Relaxed structures from a DFT study of N on O's site in amorphous In-Zn oxide (In:Zn = 1:2)

They can include metastable forms and reference structures, such as a clean host or a free molecule. Learned potentials proposed many of the starting structures, and made any amorphous part.

A periodic cell (In24NO83Zn48, charge +1), relaxed in r2SCAN:
156
Lattice="12.459 0 0 0 12.459 0 0 0 12.459" pbc="T T T"
O 8.126 12.233 0.048
In 12.265 6.771 0.139
In 5.356 3.622 0.223
Zn 1.638 4.067 0.178
Zn 8.213 2.042 0.301
Zn 1.712 10.871 0.34
Zn 11.937 1.989 0.4
Zn 2.869 1.658 0.693
O 10.036 2.86 0.703
Zn 4.851 9.481 0.73
O 8.272 6.853 0.811
Zn 8.264 8.989 0.859
Zn 11.64 9.495 0.918
O 7.34 3.732 0.988
In 9.203 4.848 0.969
In 9.987 12.21 1.041
O 5.22 11.35 1.071
O 11.208 5.44 1.286
O 0.08 11.121 1.336
Zn 6.726 0.117 1.418
O 1.259 2.542 1.375
O 9.743 10.117 1.448
In 6.166 6.853 1.533
O 2.976 9.851 1.474
O 0.272 8.041 1.817
O 6.493 8.898 1.791
O 3.901 7.007 1.931
O 11.43 0.954 2.007
Zn 2.234 8.209 2.237
O 8.553 1.044 2.332
O 4.934 3.814 2.412
O 3.447 1.169 2.559
In 3.712 11.534 2.621
In 10.182 2.477 2.837
Zn 6.906 4.098 2.925
Zn 12.057 5.029 2.914
Zn 3.644 5.258 2.881
O 1.675 4.974 2.992
O 9.046 4.386 3.132
In 0.068 11.953 3.196
O 6.923 6.084 3.303
O 6.259 0.183 3.407
In 1.502 2.787 3.396
Zn 9.625 9.987 3.36
Zn 11.701 8.087 3.576
Zn 6.426 9.658 3.596
O 11.901 3.307 3.82
Zn 8.836 6.38 3.761
N 5.463 11.389 3.813
In 4.788 2.22 3.913
O 10.342 11.805 3.883
O 2.149 11.27 4.045
O 9.681 8.096 4.056
O 2.053 8.041 4.22
O 12.121 9.906 4.189
In 8.447 0.22 4.329
O 11.957 6.351 4.405
O 0.767 1.039 4.517
Zn 1.494 6.146 4.536
O 8.037 10.399 4.452
O 4.061 5.876 4.736
O 3.029 3.068 4.778
O 9.607 2.052 4.943
O 6.554 3.36 4.877
Zn 5.975 6.302 4.927
Zn 3.81 7.873 4.899
O 5.671 8.384 4.946
Zn 1.428 9.734 5.01
Zn 8.557 3.697 5.099
Zn 2.482 0.341 5.252
Zn 11.176 11.026 5.468
O 4.44 0.961 5.644
O 8.899 5.586 5.617
In 11.698 1.99 5.727
Zn 8.755 9.033 5.696
In 5.775 11.79 5.809
Zn 3.435 4.529 6.013
In 10.939 5.868 6.157
O 7.6 0.211 6.255
O 1.755 5.611 6.427
O 11.44 3.897 6.648
O 11.501 0.011 6.708
O 10.109 10.008 6.719
Zn 6.107 3.99 6.793
O 6.122 6.009 6.837
O 3.538 8.403 6.88
O 1.12 9.623 6.953
In 5.651 8.419 7.121
O 2.597 12.225 7.148
O 7.801 8.278 7.189
O 0.856 2.141 7.334
Zn 0.915 4.088 7.298
O 11.91 7.351 7.347
In 1.66 7.527 7.355
O 5.248 10.588 7.381
O 4.332 3.59 7.516
Zn 3.08 10.34 7.535
Zn 0.74 0.123 7.634
In 3.941 1.485 7.623
In 8.061 6.202 7.592
Zn 11.722 9.324 7.615
Zn 7.644 1.578 7.666
O 7.831 3.6 7.87
Zn 10.029 3.492 8.018
In 9.768 11.655 8.01
O 9.916 5.5 8.156
O 9.384 1.158 8.395
O 5.92 1.048 8.563
Zn 6.258 11.572 8.754
O 1.647 4.253 9.144
Zn 11.153 6.701 9.078
Zn 7.968 8.988 9.116
O 8.086 10.945 9.136
O 5.881 8.51 9.212
O 11.242 10.56 9.19
O 1.445 7.689 9.375
O 3.119 1.752 9.508
O 9.706 8.017 9.484
O 3.055 10.55 9.545
O 0.74 0.311 9.598
In 0.671 2.413 9.578
O 11.008 2.932 9.557
O 7.383 6.18 9.739
In 3.725 3.8 9.796
In 7.775 4.121 10.062
O 3.689 5.862 10.102
Zn 1.681 9.345 10.125
Zn 2.602 12.404 10.123
Zn 1.604 5.939 10.201
Zn 4.688 9.705 10.246
Zn 9.894 1.448 10.289
Zn 6.237 1.617 10.447
In 5.477 6.805 10.404
O 5.759 3.588 10.456
Zn 10.906 9.232 10.49
O 12.015 5.989 10.611
O 5.714 11.333 10.634
Zn 12.066 11.684 10.7
O 8.143 2.189 10.776
Zn 11.157 4.263 10.981
In 8.899 7.118 11.223
Zn 7.634 10.981 11.159
O 9.337 5.014 11.271
O 7.889 9.044 11.389
O 0.523 10.078 11.405
O 0.262 3.162 11.524
O 10.894 0.423 11.629
O 4.434 8.348 11.668
O 3.374 3.293 12.045
Zn 4.71 12.337 11.963
O 10.786 8.219 12.08
O 2.755 12.429 12.105
O 1.743 5.981 12.28
O 5.804 1.472 12.416
O 5.427 5.809 12.363
Zn 3.531 6.661 12.444

A periodic cell (In24NO83Zn48, charge +1), relaxed in HSE06:
156
Lattice="12.459 0 0 0 12.459 0 0 0 12.459" pbc="T T T"
O 8.122 12.233 0.041
In 12.258 6.767 0.149
In 5.355 3.624 0.215
Zn 1.633 4.048 0.16
Zn 8.191 2.05 0.295
Zn 11.928 1.979 0.403
Zn 1.737 10.882 0.352
Zn 2.882 1.655 0.71
O 10.021 2.856 0.709
Zn 4.849 9.46 0.747
O 8.278 6.841 0.811
Zn 8.278 8.978 0.867
Zn 11.663 9.508 0.921
O 7.328 3.742 0.983
In 9.198 4.838 0.967
In 9.966 12.22 1.032
O 5.225 11.333 1.075
O 11.199 5.433 1.276
Zn 6.726 0.098 1.42
O 1.264 2.531 1.382
O 9.753 10.135 1.446
O 0.117 11.122 1.36
In 6.173 6.846 1.522
O 2.99 9.856 1.497
O 0.271 8.034 1.816
O 6.5 8.877 1.798
O 3.903 6.999 1.913
O 11.409 0.941 2.001
Zn 2.237 8.21 2.242
O 8.554 1.035 2.334
O 4.922 3.811 2.403
O 3.489 1.151 2.558
In 3.736 11.526 2.64
In 10.171 2.464 2.831
Zn 6.893 4.104 2.916
Zn 12.038 5.038 2.919
Zn 3.632 5.264 2.878
O 1.661 4.974 3.005
O 9.044 4.382 3.119
In 0.057 11.962 3.197
O 6.918 6.086 3.291
O 6.281 0.136 3.402
In 1.465 2.804 3.394
Zn 9.635 9.999 3.359
Zn 11.705 8.096 3.582
Zn 6.431 9.644 3.611
O 11.878 3.304 3.805
Zn 8.829 6.385 3.757
N 5.487 11.39 3.814
In 4.762 2.243 3.909
O 10.34 11.816 3.895
O 9.687 8.102 4.049
O 2.159 11.292 4.046
O 2.058 8.042 4.224
O 12.118 9.926 4.194
In 8.447 0.215 4.321
O 11.948 6.355 4.412
O 0.742 1.049 4.51
Zn 1.48 6.152 4.543
O 8.048 10.394 4.45
O 4.062 5.862 4.734
O 2.997 3.056 4.764
O 9.609 2.054 4.935
O 6.543 3.361 4.86
Zn 5.973 6.302 4.923
Zn 3.803 7.845 4.932
O 5.668 8.371 4.961
Zn 1.432 9.745 4.991
Zn 8.554 3.703 5.068
Zn 2.477 0.371 5.241
Zn 11.17 11.048 5.477
O 4.448 0.981 5.633
O 8.906 5.592 5.61
In 11.681 1.994 5.729
Zn 8.765 9.043 5.701
In 5.767 11.813 5.798
Zn 3.427 4.516 6.005
O 7.579 0.231 6.219
In 10.932 5.88 6.154
O 1.762 5.621 6.437
O 11.427 3.914 6.634
O 11.507 0.021 6.717
O 10.128 10.005 6.729
Zn 6.121 3.983 6.795
O 6.14 5.989 6.829
O 3.548 8.399 6.893
O 1.137 9.611 6.941
In 5.655 8.447 7.116
O 2.606 12.253 7.139
O 7.796 8.276 7.186
O 0.809 2.164 7.341
Zn 0.9 4.106 7.306
O 11.923 7.339 7.348
In 1.673 7.531 7.362
O 5.257 10.603 7.361
O 4.338 3.579 7.501
Zn 3.075 10.357 7.54
Zn 0.752 0.159 7.634
In 3.982 1.48 7.622
In 8.052 6.212 7.583
Zn 11.744 9.312 7.606
Zn 7.679 1.553 7.667
O 7.852 3.584 7.883
Zn 10.022 3.539 8.015
In 9.798 11.614 8.046
O 9.903 5.533 8.136
O 9.386 1.088 8.425
O 5.942 1.039 8.554
Zn 6.275 11.565 8.749
Zn 11.148 6.702 9.077
Zn 7.959 8.966 9.127
O 8.094 10.917 9.136
O 1.64 4.238 9.157
O 5.868 8.495 9.2
O 11.268 10.539 9.203
O 1.457 7.687 9.371
O 3.171 1.746 9.494
O 9.702 8.007 9.508
O 3.047 10.553 9.542
O 0.742 0.345 9.604
In 0.623 2.43 9.571
O 10.979 2.949 9.552
O 7.371 6.181 9.735
In 3.717 3.788 9.799
In 7.758 4.131 10.062
O 3.695 5.84 10.112
Zn 1.677 9.346 10.13
Zn 2.601 12.423 10.125
Zn 1.598 5.939 10.207
Zn 4.683 9.702 10.241
Zn 9.88 1.453 10.295
Zn 6.237 1.632 10.438
In 5.468 6.801 10.397
O 5.751 3.596 10.452
Zn 10.896 9.222 10.505
O 12.005 5.995 10.619
O 5.712 11.326 10.623
Zn 12.085 11.691 10.701
O 8.136 2.213 10.771
Zn 11.144 4.273 10.988
In 8.895 7.111 11.233
Zn 7.625 10.968 11.158
O 9.315 5.018 11.273
O 7.899 9.032 11.4
O 0.538 10.091 11.419
O 0.243 3.152 11.522
O 10.887 0.412 11.629
O 4.438 8.342 11.66
O 3.38 3.293 12.049
Zn 4.73 12.327 11.975
O 10.795 8.217 12.097
O 2.775 12.435 12.101
O 1.731 5.976 12.282
O 5.808 1.479 12.41
O 5.441 5.811 12.357
Zn 3.534 6.646 12.432

A periodic cell (In24NO83Zn48, net moment 1 μB), relaxed in r2SCAN:
156
Lattice="12.459 0 0 0 12.459 0 0 0 12.459" pbc="T T T"
Zn 3.531 6.705 0.037
Zn 1.679 4.055 0.134
In 12.312 6.799 0.131
In 5.357 3.596 0.216
O 8.085 12.165 0.163
Zn 1.618 10.848 0.297
Zn 11.983 1.967 0.385
Zn 8.296 2.086 0.371
Zn 2.88 1.627 0.69
O 10.156 2.967 0.653
O 8.271 6.867 0.794
Zn 8.208 9.011 0.83
Zn 4.816 9.465 0.77
O 7.362 3.786 0.963
In 9.238 4.909 0.967
Zn 11.535 9.45 1.029
In 9.995 12.201 1.08
O 5.236 11.332 1.179
O 11.236 5.51 1.304
O 12.422 11.114 1.284
O 1.291 2.566 1.371
O 2.902 9.844 1.398
Zn 6.68 0.201 1.535
In 6.178 6.781 1.508
O 9.674 10.094 1.494
O 6.465 8.826 1.759
O 0.262 8.046 1.857
O 11.471 0.975 2.025
O 3.913 7.022 1.967
O 8.688 1.225 2.218
Zn 2.228 8.235 2.275
O 4.95 3.797 2.4
O 3.446 1.114 2.541
In 3.652 11.482 2.631
In 10.298 2.596 2.792
Zn 6.931 4.08 2.905
Zn 12.114 5.132 2.922
Zn 3.677 5.247 2.894
O 1.706 5.009 3.021
O 9.085 4.452 3.116
In 0.064 11.96 3.172
O 6.903 6.055 3.302
In 1.53 2.814 3.391
Zn 9.297 10.057 3.376
O 6.371 0.606 3.49
Zn 11.61 8.162 3.605
Zn 6.263 9.291 3.633
O 11.955 3.405 3.827
Zn 8.787 6.441 3.765
O 10.116 11.817 3.835
In 4.862 2.148 3.881
O 9.604 8.172 4.045
O 1.998 11.321 3.985
N 4.857 10.55 4.051
O 12.07 9.976 4.177
In 8.404 0.542 4.27
O 2.108 8.083 4.252
O 11.974 6.44 4.428
O 0.745 1.094 4.504
O 7.719 10.316 4.513
Zn 1.525 6.193 4.559
O 3.08 2.993 4.761
O 4.042 5.814 4.761
O 9.656 2.18 4.916
O 6.606 3.491 4.918
Zn 3.873 7.838 4.918
Zn 5.989 6.048 5.01
Zn 1.39 9.766 4.999
Zn 8.589 3.806 5.086
O 5.783 8.051 5.077
Zn 2.493 0.37 5.197
Zn 11.044 11.094 5.389
In 5.926 11.708 5.446
O 4.485 0.847 5.593
O 8.915 5.673 5.628
In 11.716 2.034 5.731
Zn 8.659 9.046 5.726
Zn 3.432 4.453 6.016
O 7.646 0.218 6.219
In 10.952 5.913 6.17
O 1.771 5.617 6.44
O 11.473 0.029 6.657
O 11.439 3.94 6.656
O 10.069 10.021 6.672
Zn 6.15 3.926 6.893
O 3.556 8.437 6.882
O 1.107 9.631 6.934
O 6.141 5.906 6.954
In 5.674 8.458 7.148
O 2.568 12.221 7.092
O 5.332 10.636 7.233
O 0.814 2.15 7.328
Zn 0.912 4.107 7.305
In 1.677 7.559 7.348
O 7.82 8.279 7.276
O 11.923 7.376 7.366
O 4.346 3.499 7.497
Zn 3.184 10.385 7.45
Zn 0.723 0.111 7.591
In 4.034 1.37 7.579
In 8.066 6.208 7.642
Zn 11.703 9.355 7.56
Zn 7.663 1.545 7.664
O 7.889 3.572 7.939
Zn 10.035 3.526 8.039
In 9.74 11.654 7.983
O 9.934 5.53 8.173
O 9.395 1.146 8.421
O 5.97 1.042 8.596
Zn 6.25 11.548 8.676
O 1.661 4.229 9.136
Zn 11.19 6.706 9.101
O 11.226 10.58 9.146
O 5.866 8.523 9.232
Zn 7.997 9.012 9.17
O 8.077 10.969 9.156
O 3.157 1.703 9.445
O 1.473 7.686 9.376
In 0.666 2.402 9.549
O 9.767 8.045 9.509
O 3.103 10.573 9.482
O 0.746 0.305 9.565
O 11.007 2.941 9.573
In 3.755 3.742 9.743
O 7.391 6.183 9.793
O 3.715 5.812 9.993
Zn 1.72 9.384 10.035
In 7.791 4.109 10.114
Zn 2.614 12.403 10.112
Zn 1.657 5.927 10.18
Zn 9.897 1.451 10.299
Zn 4.699 9.723 10.266
In 5.455 6.793 10.384
Zn 6.267 1.568 10.494
O 5.781 3.55 10.462
Zn 11.021 9.239 10.494
O 12.058 5.97 10.623
O 5.709 11.368 10.626
Zn 12.034 11.712 10.654
O 8.162 2.173 10.859
Zn 11.179 4.244 11.031
In 8.925 7.141 11.217
Zn 7.621 11.025 11.176
O 9.367 5.037 11.268
O 0.508 10.082 11.295
O 7.881 9.057 11.36
O 0.307 3.131 11.504
O 10.887 0.426 11.65
O 4.43 8.346 11.671
O 3.386 3.249 12.008
Zn 4.714 12.284 12.034
O 10.81 8.225 12.093
O 2.744 12.391 12.097
O 5.375 5.787 12.346
O 1.781 5.98 12.27
O 5.776 1.448 12.455

A periodic cell (In24NO83Zn48, net moment 1 μB), relaxed in HSE06:
156
Lattice="12.459 0 0 0 12.459 0 0 0 12.459" pbc="T T T"
Zn 3.537 6.684 0.022
Zn 1.673 4.038 0.119
In 12.304 6.797 0.139
In 5.357 3.596 0.21
O 8.078 12.159 0.164
Zn 1.642 10.848 0.297
Zn 11.976 1.952 0.388
Zn 8.285 2.107 0.373
Zn 2.887 1.623 0.695
O 10.154 2.974 0.657
O 8.279 6.86 0.796
Zn 8.219 8.999 0.84
Zn 4.817 9.441 0.78
O 7.353 3.801 0.965
In 9.235 4.907 0.969
Zn 11.548 9.467 1.031
In 9.971 12.212 1.081
O 5.237 11.315 1.178
O 11.233 5.504 1.293
O 0.004 11.114 1.298
O 1.291 2.552 1.375
O 2.913 9.836 1.41
Zn 6.668 0.195 1.531
In 6.184 6.772 1.499
O 9.678 10.112 1.497
O 6.466 8.804 1.768
O 0.256 8.044 1.858
O 11.451 0.956 2.027
O 3.912 7.003 1.95
O 8.689 1.239 2.211
Zn 2.229 8.224 2.278
O 4.942 3.782 2.393
O 3.467 1.084 2.529
In 3.66 11.467 2.631
In 10.297 2.592 2.783
Zn 6.918 4.084 2.904
Zn 12.098 5.143 2.926
Zn 3.67 5.241 2.894
O 1.696 5.004 3.035
O 9.094 4.458 3.103
In 0.077 11.965 3.166
O 6.902 6.061 3.292
In 1.502 2.823 3.386
Zn 9.286 10.074 3.382
O 6.378 0.627 3.478
Zn 11.609 8.182 3.612
Zn 6.261 9.272 3.649
O 11.941 3.403 3.812
Zn 8.786 6.451 3.76
O 10.077 11.833 3.847
In 4.849 2.132 3.858
O 9.608 8.184 4.039
O 2.007 11.339 3.982
N 4.872 10.568 4.05
O 12.063 10.011 4.181
In 8.396 0.579 4.263
O 2.107 8.08 4.255
O 11.963 6.449 4.433
O 0.723 1.101 4.496
O 7.71 10.294 4.526
Zn 1.507 6.195 4.565
O 3.063 2.967 4.734
O 4.049 5.792 4.758
O 9.664 2.194 4.906
O 6.619 3.495 4.905
Zn 5.99 6.048 5.009
Zn 3.855 7.795 4.959
Zn 1.389 9.775 4.982
Zn 8.596 3.827 5.059
O 5.765 8.044 5.093
Zn 2.494 0.396 5.188
Zn 11.02 11.133 5.388
In 5.931 11.723 5.437
O 4.498 0.858 5.588
O 8.93 5.69 5.622
In 11.707 2.04 5.731
Zn 8.668 9.056 5.736
Zn 3.432 4.425 5.998
O 7.629 0.245 6.185
In 10.949 5.925 6.17
O 1.782 5.624 6.444
O 11.431 3.956 6.646
O 11.478 0.047 6.663
O 10.088 10.027 6.679
Zn 6.168 3.91 6.889
O 6.166 5.874 6.944
O 3.561 8.435 6.896
O 1.124 9.615 6.922
In 5.675 8.502 7.14
O 2.575 12.245 7.084
O 5.339 10.654 7.224
O 0.78 2.175 7.333
Zn 0.903 4.126 7.312
O 7.812 8.278 7.276
O 11.935 7.364 7.367
In 1.689 7.559 7.354
O 4.354 3.484 7.482
Zn 11.723 9.348 7.544
Zn 3.171 10.397 7.457
Zn 0.733 0.147 7.59
In 4.073 1.361 7.575
In 8.058 6.221 7.635
Zn 7.7 1.52 7.671
O 7.909 3.552 7.957
Zn 10.031 3.569 8.039
In 9.772 11.614 8.022
O 9.919 5.559 8.155
O 9.4 1.079 8.455
O 5.996 1.036 8.591
Zn 6.27 11.546 8.679
O 1.657 4.212 9.148
Zn 11.182 6.707 9.101
O 5.852 8.505 9.218
Zn 7.984 8.99 9.183
O 11.255 10.562 9.155
O 8.088 10.941 9.159
O 3.223 1.69 9.435
O 1.488 7.677 9.37
In 0.614 2.423 9.544
O 9.764 8.039 9.534
O 3.093 10.57 9.481
O 0.747 0.343 9.571
O 10.978 2.959 9.574
In 3.751 3.726 9.742
O 7.382 6.184 9.791
O 3.721 5.786 10.012
Zn 1.714 9.377 10.038
In 7.778 4.119 10.113
Zn 2.614 12.419 10.107
Zn 1.652 5.922 10.188
Zn 9.882 1.457 10.313
Zn 4.693 9.714 10.257
In 5.448 6.786 10.375
Zn 6.267 1.586 10.487
O 5.777 3.559 10.461
Zn 11.022 9.23 10.506
O 12.046 5.976 10.631
O 5.708 11.352 10.619
Zn 12.053 11.72 10.654
O 8.156 2.197 10.863
Zn 11.166 4.253 11.046
In 8.921 7.136 11.227
Zn 7.611 11.008 11.18
O 9.344 5.043 11.274
O 0.516 10.089 11.3
O 7.883 9.041 11.373
O 0.29 3.122 11.503
O 10.881 0.414 11.656
O 4.432 8.336 11.661
O 3.392 3.249 12.014
Zn 4.729 12.273 12.037
O 10.818 8.226 12.108
O 2.76 12.39 12.089
O 5.393 5.787 12.342
O 1.767 5.977 12.275
O 5.773 1.454 12.448

A periodic cell (In24NO83Zn48, charge -1), relaxed in r2SCAN:
156
Lattice="12.459 0 0 0 12.459 0 0 0 12.459" pbc="T T T"
Zn 1.688 4.035 0.122
In 12.315 6.785 0.127
O 8.088 12.139 0.146
In 5.364 3.583 0.195
Zn 1.621 10.839 0.304
Zn 11.977 1.973 0.368
Zn 8.3 2.105 0.368
O 10.156 2.993 0.637
Zn 2.902 1.604 0.709
Zn 4.795 9.462 0.738
O 8.265 6.871 0.793
Zn 8.202 9.011 0.822
O 7.355 3.794 0.956
In 9.233 4.926 0.976
Zn 11.54 9.433 1.04
In 9.996 12.194 1.057
O 12.394 11.122 1.248
O 5.239 11.316 1.151
O 11.23 5.531 1.33
O 1.301 2.544 1.361
O 2.901 9.845 1.404
Zn 6.681 0.182 1.507
In 6.165 6.784 1.503
O 9.677 10.084 1.48
O 6.454 8.829 1.73
O 0.283 8.039 1.849
O 3.899 6.998 1.913
O 11.459 0.994 1.991
O 8.693 1.226 2.189
Zn 2.252 8.229 2.291
O 4.939 3.747 2.378
O 3.496 1.069 2.521
In 3.719 11.442 2.696
In 10.282 2.609 2.778
Zn 3.685 5.22 2.809
Zn 6.905 4.082 2.912
O 1.712 4.996 2.998
Zn 12.149 5.209 2.952
O 9.038 4.449 3.108
In 0.041 11.985 3.14
O 6.828 6.047 3.317
In 1.462 2.84 3.382
Zn 9.359 10.034 3.372
O 6.379 0.575 3.451
Zn 11.644 8.138 3.621
Zn 6.26 9.384 3.578
O 11.906 3.457 3.809
Zn 8.698 6.455 3.789
O 10.132 11.831 3.805
In 4.871 2.111 3.867
O 9.612 8.142 4.048
O 1.95 11.401 3.958
O 12.035 9.979 4.135
In 8.387 0.512 4.247
N 4.709 10.415 4.178
O 2.168 8.155 4.273
O 0.653 1.123 4.485
O 12.108 6.472 4.468
O 7.757 10.34 4.463
Zn 1.806 6.229 4.56
O 3.913 5.642 4.706
O 2.986 2.793 4.801
O 9.636 2.164 4.902
O 6.605 3.408 4.893
Zn 3.909 8.796 4.863
Zn 5.727 6.182 4.958
Zn 1.349 9.84 4.973
Zn 8.574 3.796 5.068
O 5.818 8.101 5.075
Zn 2.481 0.495 5.154
Zn 11.035 11.1 5.374
In 5.899 11.641 5.399
O 4.557 0.838 5.596
O 8.938 5.653 5.612
In 11.67 2.033 5.739
Zn 8.62 9.053 5.708
Zn 3.384 4.326 5.998
In 10.981 5.925 6.132
O 7.637 0.18 6.198
O 1.781 5.602 6.468
O 11.423 3.946 6.646
O 11.462 0.018 6.659
O 10.05 10.024 6.65
Zn 6.126 3.947 6.801
O 6.108 5.919 6.907
O 3.551 8.529 6.89
O 1.064 9.656 6.901
O 2.57 12.255 7.043
In 5.67 8.405 7.143
O 0.771 2.153 7.332
Zn 0.898 4.111 7.3
In 1.686 7.587 7.273
O 7.833 8.261 7.272
O 5.363 10.626 7.251
O 11.92 7.382 7.358
Zn 3.228 10.446 7.443
O 4.354 3.47 7.485
Zn 11.681 9.354 7.543
Zn 0.729 0.109 7.568
In 4.081 1.339 7.571
Zn 7.661 1.547 7.602
In 8.048 6.178 7.587
O 7.879 3.583 7.9
Zn 10.02 3.551 8.025
In 9.736 11.653 7.969
O 9.923 5.544 8.155
O 9.382 1.148 8.4
O 6.005 1.038 8.593
Zn 6.284 11.545 8.662
O 1.661 4.207 9.138
Zn 11.183 6.709 9.079
Zn 8.007 8.997 9.147
O 11.222 10.579 9.137
O 5.867 8.505 9.223
O 8.097 10.954 9.159
O 1.511 7.678 9.318
O 3.191 1.682 9.429
O 0.744 0.309 9.55
In 0.634 2.401 9.536
O 9.78 8.054 9.514
O 3.098 10.589 9.47
O 10.983 2.955 9.564
In 3.754 3.723 9.73
O 7.394 6.175 9.762
O 3.716 5.792 10.01
Zn 1.724 9.372 9.997
In 7.79 4.108 10.087
Zn 1.651 5.928 10.143
Zn 2.609 12.411 10.112
Zn 4.697 9.721 10.232
Zn 9.884 1.446 10.277
O 5.783 3.544 10.446
In 5.462 6.781 10.372
Zn 6.277 1.558 10.482
Zn 11.042 9.237 10.493
O 12.053 5.974 10.604
O 5.71 11.359 10.61
Zn 12.04 11.706 10.641
O 8.166 2.182 10.856
Zn 11.165 4.252 11.028
In 8.925 7.14 11.208
Zn 7.613 11.002 11.166
O 9.356 5.043 11.267
O 0.526 10.077 11.271
O 7.868 9.036 11.351
O 0.295 3.135 11.494
O 10.883 0.427 11.622
O 4.413 8.342 11.64
O 3.391 3.227 12.001
Zn 4.705 12.271 12.021
O 10.82 8.218 12.091
O 2.735 12.385 12.086
O 1.772 5.958 12.243
O 5.389 5.78 12.33
O 5.783 1.435 12.43
Zn 3.526 6.688 12.446

A periodic cell (In24NO83Zn48, charge -1), relaxed in HSE06:
156
Lattice="12.459 0 0 0 12.459 0 0 0 12.459" pbc="T T T"
Zn 1.682 4.018 0.105
In 12.308 6.783 0.135
O 8.083 12.133 0.146
In 5.364 3.583 0.19
Zn 1.642 10.845 0.306
Zn 11.968 1.961 0.372
Zn 8.286 2.127 0.371
O 10.15 2.999 0.643
Zn 2.907 1.598 0.717
Zn 4.794 9.439 0.749
O 8.271 6.863 0.797
Zn 8.213 8.999 0.834
O 7.344 3.809 0.957
In 9.23 4.925 0.978
Zn 11.553 9.45 1.039
In 9.973 12.205 1.056
O 5.239 11.297 1.154
O 11.227 5.526 1.321
O 12.428 11.125 1.261
O 1.3 2.531 1.366
O 2.91 9.839 1.413
Zn 6.67 0.172 1.503
In 6.169 6.777 1.495
O 9.681 10.102 1.482
O 6.455 8.808 1.738
O 0.276 8.035 1.848
O 3.9 6.982 1.9
O 11.437 0.978 1.991
O 8.691 1.236 2.184
Zn 2.248 8.223 2.29
O 4.932 3.73 2.371
O 3.52 1.038 2.511
In 3.726 11.424 2.702
In 10.278 2.605 2.771
Zn 3.68 5.211 2.809
Zn 6.891 4.087 2.911
O 1.705 4.989 3.011
Zn 12.14 5.219 2.956
O 9.04 4.453 3.096
In 0.044 11.989 3.135
O 6.822 6.053 3.308
O 6.386 0.583 3.442
In 1.433 2.847 3.378
Zn 9.353 10.052 3.376
Zn 11.641 8.152 3.629
Zn 6.256 9.377 3.589
In 4.864 2.093 3.845
O 11.892 3.457 3.79
Zn 8.694 6.46 3.786
O 10.102 11.847 3.82
O 9.613 8.153 4.042
O 1.949 11.421 3.952
O 12.022 10.008 4.138
In 8.379 0.543 4.243
N 4.709 10.42 4.188
O 2.168 8.159 4.27
O 0.625 1.131 4.478
O 12.098 6.479 4.472
O 7.749 10.322 4.471
Zn 1.807 6.229 4.565
O 3.916 5.626 4.701
O 2.97 2.769 4.772
O 9.642 2.175 4.895
O 6.615 3.403 4.879
Zn 3.909 8.794 4.872
Zn 8.579 3.812 5.043
Zn 5.723 6.181 4.964
Zn 1.342 9.849 4.958
Zn 2.48 0.518 5.142
O 5.805 8.096 5.093
Zn 11.016 11.135 5.379
In 5.896 11.651 5.387
O 4.57 0.851 5.588
O 8.954 5.666 5.607
In 11.66 2.037 5.741
Zn 8.63 9.062 5.716
Zn 3.389 4.302 5.977
In 10.982 5.935 6.131
O 7.614 0.199 6.163
O 1.792 5.611 6.475
O 11.417 3.96 6.637
O 11.468 0.033 6.671
O 10.066 10.028 6.659
Zn 6.144 3.928 6.799
O 6.133 5.886 6.895
O 3.556 8.541 6.897
O 1.075 9.639 6.887
O 2.578 12.28 7.035
In 5.672 8.452 7.139
O 5.372 10.642 7.248
O 0.74 2.177 7.34
Zn 0.892 4.13 7.308
In 1.702 7.59 7.278
O 7.825 8.261 7.272
O 11.932 7.367 7.361
Zn 3.224 10.463 7.448
O 4.361 3.457 7.467
Zn 11.7 9.341 7.526
Zn 0.743 0.146 7.569
In 4.12 1.332 7.563
Zn 7.697 1.518 7.607
In 8.041 6.191 7.577
O 7.899 3.562 7.917
Zn 10.014 3.591 8.023
In 9.772 11.614 8.01
O 9.908 5.57 8.138
O 9.387 1.083 8.431
O 6.031 1.032 8.587
Zn 6.306 11.545 8.666
Zn 11.175 6.707 9.079
O 11.253 10.56 9.147
O 1.657 4.188 9.152
O 5.853 8.486 9.211
Zn 7.999 8.975 9.159
O 8.11 10.927 9.164
O 1.528 7.673 9.312
O 3.268 1.667 9.421
In 0.577 2.423 9.532
O 9.778 8.046 9.539
O 3.09 10.589 9.469
O 0.748 0.349 9.557
O 10.951 2.972 9.566
In 3.75 3.707 9.727
O 7.383 6.174 9.759
O 3.724 5.767 10.02
Zn 1.72 9.369 9.998
In 7.776 4.118 10.086
Zn 1.649 5.925 10.15
Zn 2.613 12.429 10.107
Zn 4.692 9.712 10.224
Zn 9.866 1.452 10.29
O 5.779 3.554 10.446
In 5.455 6.773 10.365
Zn 6.274 1.576 10.475
Zn 11.044 9.227 10.506
O 12.043 5.978 10.613
O 5.71 11.344 10.605
Zn 12.061 11.715 10.641
O 8.158 2.206 10.859
Zn 11.15 4.261 11.043
In 8.921 7.135 11.218
Zn 7.604 10.984 11.17
O 9.333 5.049 11.273
O 0.533 10.083 11.277
O 7.871 9.019 11.364
O 0.276 3.128 11.493
O 10.877 0.415 11.626
O 4.416 8.332 11.631
O 3.397 3.228 12.008
Zn 4.721 12.259 12.028
O 10.827 8.217 12.105
O 2.752 12.386 12.079
O 1.76 5.956 12.246
O 5.403 5.781 12.327
O 5.782 1.44 12.424
Zn 3.529 6.671 12.436
